Relaxed point defects in CdPd (P4/mmm)

Each is one defect in a periodic cell, named by the atoms that it adds and removes. Nearby atoms may have rearranged, and its site needn't be the most stable one. Unless it was free, the lattice is the bulk crystal's, which may come from another functional.

One Pd vacancy (Cd24Pd23), relaxed in r2SCAN:
47
Lattice="-3.0313 -9.0939 0 -6.0626 3.0313 7.3584 -3.0313 6.0626 -7.3584" pbc="T T T"
Cd -6.046 -3.007 -7.299
Pd -4.55 1.567 -5.516
Pd -4.545 4.573 -5.508
Cd -6.035 -3.004 -3.741
Cd -6.046 -0.017 -3.735
Cd -3.048 -0.024 -3.738
Cd -6.075 3.032 -3.667
Cd -3.023 3.026 -3.671
Cd -6.073 6.067 -3.661
Pd -4.542 -4.531 -1.865
Pd -7.559 -1.512 -1.863
Pd -4.545 -1.514 -1.872
Pd -4.544 1.492 -1.871
Pd -4.539 4.55 -1.853
Pd -7.597 1.512 -1.816
Pd -1.496 1.514 -1.823
Pd -7.586 4.544 -1.826
Pd -7.581 7.602 -1.808
Cd -9.081 -3.032 -0.012
Cd -6.06 -3.03 -0.005
Cd -3.039 -3.024 -0.003
Cd -6.056 -0.008 -0.009
Cd -3.034 -0.002 -0.006
Cd -6.052 3.027 -0.018
Cd -3.033 3.035 -0.022
Cd -9.102 6.068 -0.008
Cd -3.016 -6.077 0.053
Cd -9.11 0.017 0.056
Cd -9.122 3.004 0.062
Pd -4.594 -7.57 1.84
Pd -4.544 -4.553 1.84
Pd -7.577 -4.55 1.84
Pd -10.606 -1.567 1.837
Pd -7.581 -1.509 1.839
Pd -4.548 -1.513 1.839
Pd -7.531 1.507 1.839
Pd -4.547 1.516 1.84
Pd -7.581 4.521 1.829
Cd -9.11 0.014 3.626
Cd -6.069 -6.055 3.688
Cd -9.087 -3.039 3.682
Cd -6.065 -3.033 3.684
Cd -6.061 -0.004 3.701
Cd -6.06 3.034 3.686
Pd -7.583 -1.532 5.544
Pd -7.597 1.518 5.502
Pd -7.58 -4.548 5.551
